Relaxed structures: KPtF6

Films of KPtF6 with (11-20) faces were cut to different thicknesses. Each has the bulk's composition, and bare surfaces. Indices refer to the conventional cell of the ordered crystal (R-3m). The in-plane lattice was held at the bulk's, and all atoms relaxed.

KPtF6 (R-3m), relaxed in PBEsol:
{"group": "R-3m", "cell": {"a": 7.581, "c": 7.365}, "sites": [["F", "18h", 0.1007, 0.5504, 0.3199], ["K", "3a", 0, 0, 0], ["Pt", "3b", 0, 0, 0.5]]}

KPtF6 (R-3m), relaxed in r2SCAN+D3(BJ)+SOC:
{"group": "R-3m", "cell": {"a": 7.494, "c": 7.224}, "sites": [["F", "18h", 0.0991, 0.5495, 0.3235], ["K", "3a", 0, 0, 0], ["Pt", "3b", 0, 0, 0.5]]}

The (11-20) surface of KPtF6 (R-3m), 3.8 Å film, relaxed in r2SCAN:
8
Lattice="4.9663 -0.0025 0 -1.4046 6.3532 0 0 0 15.6452" pbc="T T F"
F 3.616 0.769 6.515
F -0.054 5.582 6.515
Pt 2.483 -0.001 7.823
F 1.499 1.637 7.823
K -0.702 3.177 7.823
F 2.063 4.713 7.823
F 3.616 0.769 9.13
F -0.054 5.582 9.13

The (11-20) surface of KPtF6 (R-3m), 3.8 Å film, relaxed in PBEsol:
8
Lattice="5.0184 0.0001 0 -1.4159 6.4233 0 0 0 15.6452" pbc="T T F"
F 3.58 0.858 6.513
F 0.022 5.565 6.513
Pt 2.509 0 7.823
F 1.403 1.554 7.823
K -0.708 3.212 7.823
F 2.2 4.869 7.823
F 3.58 0.858 9.133
F 0.022 5.565 9.133

The (11-20) surface of KPtF6 (R-3m), 3.8 Å film, relaxed in r2SCAN+D3(BJ)+SOC:
8
Lattice="4.9523 -0.0162 0 -1.4181 6.3179 0 0 0 15.6452" pbc="T T F"
F 3.604 0.764 6.511
F -0.07 5.538 6.511
Pt 2.476 -0.008 7.823
F 1.502 1.631 7.823
K -0.709 3.159 7.823
F 2.032 4.671 7.823
F 3.604 0.764 9.134
F -0.07 5.538 9.134

The (11-20) surface of KPtF6 (R-3m), 7.6 Å film, relaxed in r2SCAN:
16
Lattice="4.9663 -0.0025 0 -1.4046 6.3532 0 0 0 19.4359" pbc="T T F"
F 3.664 0.69 6.471
F -0.102 5.661 6.471
Pt 2.483 -0.001 7.77
F 1.603 1.687 7.769
F 1.959 4.663 7.769
K -0.702 3.177 7.988
F 3.666 0.675 9.103
F -0.104 5.676 9.103
F 0.598 2.499 10.333
F 2.963 3.852 10.333
K 0 0 11.448
F 2.661 1.487 11.667
Pt 1.781 3.175 11.666
F 0.901 4.864 11.667
F 0.6 2.484 12.964
F 2.962 3.867 12.964

The (11-20) surface of KPtF6 (R-3m), 7.6 Å film, relaxed in PBEsol:
16
Lattice="5.0184 0.0001 0 -1.4159 6.4233 0 0 0 19.4359" pbc="T T F"
F 3.674 0.72 6.433
F -0.071 5.703 6.433
Pt 2.509 0 7.732
F 1.59 1.668 7.734
F 2.012 4.756 7.734
K -0.708 3.212 8.025
F 3.678 0.705 9.067
F -0.075 5.718 9.067
F 0.633 2.507 10.368
F 2.97 3.917 10.368
K 0 0 11.411
F 2.72 1.544 11.702
Pt 1.801 3.212 11.704
F 0.882 4.879 11.702
F 0.637 2.492 13.003
F 2.966 3.932 13.003

The (11-20) surface of KPtF6 (R-3m), 7.6 Å film, relaxed in r2SCAN+D3(BJ)+SOC:
16
Lattice="4.9523 -0.0162 0 -1.4181 6.3179 0 0 0 19.4359" pbc="T T F"
F 3.651 0.691 6.461
F -0.117 5.611 6.461
Pt 2.476 -0.008 7.759
F 1.602 1.68 7.758
F 1.932 4.621 7.758
K -0.709 3.159 7.996
F 3.653 0.673 9.094
F -0.119 5.629 9.094
F 0.59 2.47 10.342
F 2.944 3.831 10.342
K 0 0 11.44
F 2.641 1.462 11.678
Pt 1.767 3.151 11.677
F 0.893 4.839 11.678
F 0.592 2.452 12.975
F 2.942 3.85 12.975

The (11-20) surface of KPtF6 (R-3m), 11.4 Å film, relaxed in r2SCAN:
24
Lattice="4.9663 -0.0025 0 -1.4046 6.3532 0 0 0 23.2265" pbc="T T F"
F 3.67 0.674 6.495
F -0.109 5.677 6.495
Pt 2.483 -0.001 7.798
F 1.625 1.699 7.79
F 1.936 4.652 7.79
K -0.702 3.177 7.964
F 3.674 0.657 9.127
F -0.112 5.693 9.127
F 0.574 2.535 10.292
F 2.988 3.815 10.292
K 0 0 11.613
F 2.597 1.461 11.613
Pt 1.781 3.175 11.613
F 0.964 4.89 11.613
F 0.574 2.535 12.935
F 2.988 3.815 12.935
F 3.674 0.657 14.1
F -0.112 5.693 14.1
K -0.702 3.177 15.262
Pt 2.483 -0.001 15.429
F 1.625 1.699 15.436
F 1.936 4.652 15.436
F 3.67 0.674 16.731
F -0.109 5.677 16.731

The (11-20) surface of KPtF6 (R-3m), 11.4 Å film, relaxed in PBEsol:
24
Lattice="5.0184 0.0001 0 -1.4159 6.4233 0 0 0 23.2265" pbc="T T F"
F 3.682 0.7 6.418
F -0.08 5.723 6.418
Pt 2.509 0 7.72
F 1.617 1.682 7.716
F 1.985 4.741 7.716
K -0.708 3.212 7.974
F 3.687 0.684 9.051
F -0.085 5.74 9.051
F 0.605 2.544 10.292
F 2.998 3.879 10.292
K 0 0 11.613
F 2.653 1.513 11.613
Pt 1.801 3.212 11.613
F 0.95 4.911 11.613
F 0.605 2.544 12.935
F 2.998 3.879 12.935
F 3.687 0.684 14.175
F -0.085 5.74 14.175
K -0.708 3.212 15.252
Pt 2.509 0 15.506
F 1.617 1.682 15.51
F 1.985 4.741 15.51
F 3.682 0.7 16.809
F -0.08 5.723 16.809

The (11-20) surface of KPtF6 (R-3m), 11.4 Å film, relaxed in r2SCAN+D3(BJ)+SOC:
24
Lattice="4.9523 -0.0162 0 -1.4181 6.3179 0 0 0 23.2265" pbc="T T F"
F 3.657 0.677 6.483
F -0.123 5.625 6.483
Pt 2.476 -0.008 7.784
F 1.622 1.69 7.777
F 1.912 4.612 7.777
K -0.709 3.159 7.973
F 3.662 0.657 9.113
F -0.128 5.645 9.113
F 0.563 2.503 10.295
F 2.972 3.799 10.295
K 0 0 11.613
F 2.577 1.435 11.613
Pt 1.767 3.151 11.613
F 0.957 4.867 11.613
F 0.563 2.503 12.931
F 2.972 3.799 12.931
F 3.662 0.657 14.113
F -0.128 5.645 14.113
K -0.709 3.159 15.253
Pt 2.476 -0.008 15.442
F 1.622 1.69 15.449
F 1.912 4.612 15.449
F 3.657 0.677 16.743
F -0.123 5.625 16.743
